Relaxed crystal structures

Sr3Ti6Ta2O21 (P63/mcm), relaxed in r2SCAN+U:
{"group": "P6_3/mcm", "cell": {"a": 8.897, "c": 11.583}, "sites": [["Sr", "6g", 0.4046, 0, 0.25], ["Ti", "12k", 0.239, 0, 0.5959], ["Ta", "4d", "1/3", "2/3", 0], ["O", "6g", 0.8032, 0, 0.25], ["O", "12k", 0.2093, 0, 0.0753], ["O", "24l", 0.1645, 0.4847, 0.6045]]}

Ti2GeO6 (Ibam), relaxed in r2SCAN+U:
{"group": "Ibam", "cell": {"a": 5.385, "b": 11.833, "c": 9.862}, "sites": [["Ti", "8j", 0.2343, 0.3352, 0], ["Ge", "4a", 0, 0, 0.25], ["O", "8j", 0.0928, 0.704, 0], ["O", "16k", 0.1889, 0.0847, 0.3501]]}

Li4Ti7O16 (Pnnm), relaxed in r2SCAN+U:
{"group": "Pnnm", "cell": {"a": 8.37, "b": 11.624, "c": 5.955}, "sites": [["Li", "4g", 0.3749, 0.1316, 0], ["Li", "4g", 0.3898, 0.6282, 0], ["Ti", "2a", 0, 0, 0], ["Ti", "4g", 0.0179, 0.7389, 0], ["Ti", "8h", 0.2352, 0.384, 0.24], ["O", "4g", 0.24, 0.7617, 0], ["O", "4g", 0.2337, 0.2671, 0], ["O", "4g", 0.2395, 0.9918, 0], ["O", "4g", 0.2592, 0.4856, 0], ["O", "8h", 0.0178, 0.8759, 0.2175], ["O", "8h", 0.0161, 0.3628, 0.242]]}

Na8Ti5O14 (P-1), relaxed in r2SCAN+U:
{"group": "P-1", "cell": {"a": 8.346, "b": 8.528, "c": 10.522, "alpha": 104.18, "beta": 102.11, "gamma": 112.53}, "sites": [["Na", "1a", 0, 0, 0], ["Na", "1h", 0.5, 0.5, 0.5], ["Na", "2i", 0.0521, 0.8225, 0.4857], ["Na", "2i", 0.0653, 0.6286, 0.9349], ["Na", "2i", 0.125, 0.4872, 0.3904], ["Na", "2i", 0.1912, 0.1228, 0.3306], ["Na", "2i", 0.2086, 0.9176, 0.7947], ["Na", "2i", 0.3151, 0.8328, 0.3225], ["Na", "2i", 0.3872, 0.022, 0.1162], ["Ti", "2i", 0.1216, 0.2742, 0.8452], ["Ti", "2i", 0.2836, 0.5742, 0.709], ["Ti", "2i", 0.3118, 0.387, 0.1743], ["Ti", "2i", 0.3534, 0.222, 0.6492], ["Ti", "2i", 0.4649, 0.6777, 0.0311], ["O", "2i", 0.0618, 0.4103, 0.7426], ["O", "2i", 0.0935, 0.2585, 0.1888], ["O", "2i", 0.0967, 0.854, 0.142], ["O", "2i", 0.1236, 0.1021, 0.6901], ["O", "2i", 0.1778, 0.6724, 0.6153], ["O", "2i", 0.2281, 0.4908, 0.0305], ["O", "2i", 0.2529, 0.3606, 0.5631], ["O", "2i", 0.2858, 0.2063, 0.9841], ["O", "2i", 0.3181, 0.0483, 0.503], ["O", "2i", 0.353, 0.7597, 0.9084], ["O", "2i", 0.3939, 0.6026, 0.3259], ["O", "2i", 0.4182, 0.4525, 0.8557], ["O", "2i", 0.4564, 0.3, 0.273], ["O", "2i", 0.4802, 0.1517, 0.8019]]}

Ti3SnO8 (P2), relaxed in r2SCAN+U:
{"group": "P2", "cell": {"a": 4.602, "b": 5.586, "c": 4.983, "beta": 90.47}, "sites": [["Ti", "1a", 0, 0, 0], ["Ti", "1b", 0, 0.6603, 0.5], ["Ti", "1c", 0.5, 0.5124, 0], ["Sn", "1d", 0.5, 0.1599, 0.5], ["O", "2e", 0.219, 0.9316, 0.6769], ["O", "2e", 0.2317, 0.7079, 0.1744], ["O", "2e", 0.2657, 0.2114, 0.1554], ["O", "2e", 0.2696, 0.4469, 0.6738]]}

ZrTi2O6 (P1), relaxed in r2SCAN+U:
{"group": "P1", "cell": {"a": 4.725, "b": 5.543, "c": 15.031, "alpha": 89.96, "beta": 88.81, "gamma": 89.94}, "sites": [["Zr", "1a", 0, 0, 0], ["Zr", "1a", 0.0123, 0.9804, 0.3289], ["Zr", "1a", 0.4968, 0.1127, 0.504], ["Zr", "1a", 0.9815, 0.5977, 0.8343], ["Ti", "1a", 0.4776, 0.4882, 0.6639], ["Ti", "1a", 0.5048, 0.477, 0.3329], ["Ti", "1a", 0.5008, 0.4731, 1.0025], ["Ti", "1a", 0.4806, 0.126, 0.8304], ["Ti", "1a", 0.5139, 0.1194, 0.1676], ["Ti", "1a", 0.9898, 0.6233, 0.5007], ["Ti", "1a", 1.0102, 0.6089, 0.1647], ["Ti", "1a", 0.9806, 0.9824, 0.6707], ["O", "1a", 0.187, 0.9137, 0.5619], ["O", "1a", 0.2031, 0.6906, 0.7183], ["O", "1a", 0.2313, 0.6767, 0.0565], ["O", "1a", 0.227, 0.9061, 0.8853], ["O", "1a", 0.25, 0.9022, 0.2164], ["O", "1a", 0.2473, 0.6831, 0.3939], ["O", "1a", 0.2283, 0.1934, 0.7283], ["O", "1a", 0.2744, 0.4142, 0.2247], ["O", "1a", 0.2567, 0.4222, 0.5584], ["O", "1a", 0.2609, 0.3932, 0.9021], ["O", "1a", 0.2904, 0.1994, 0.389], ["O", "1a", 0.3083, 0.1863, 0.0622], ["O", "1a", 0.6683, 0.4188, 0.7725], ["O", "1a", 0.7159, 0.1921, 0.2732], ["O", "1a", 0.7208, 0.2044, 0.9315], ["O", "1a", 0.7134, 0.1928, 0.6178], ["O", "1a", 0.7416, 0.4162, 0.4414], ["O", "1a", 0.755, 0.4034, 0.1048], ["O", "1a", 0.7406, 0.6886, 0.6074], ["O", "1a", 0.7543, 0.6938, 0.9487], ["O", "1a", 0.7473, 0.9179, 0.7765], ["O", "1a", 0.7809, 0.9075, 0.1169], ["O", "1a", 0.7833, 0.6703, 0.2741], ["O", "1a", 0.785, 0.8979, 0.4428]]}
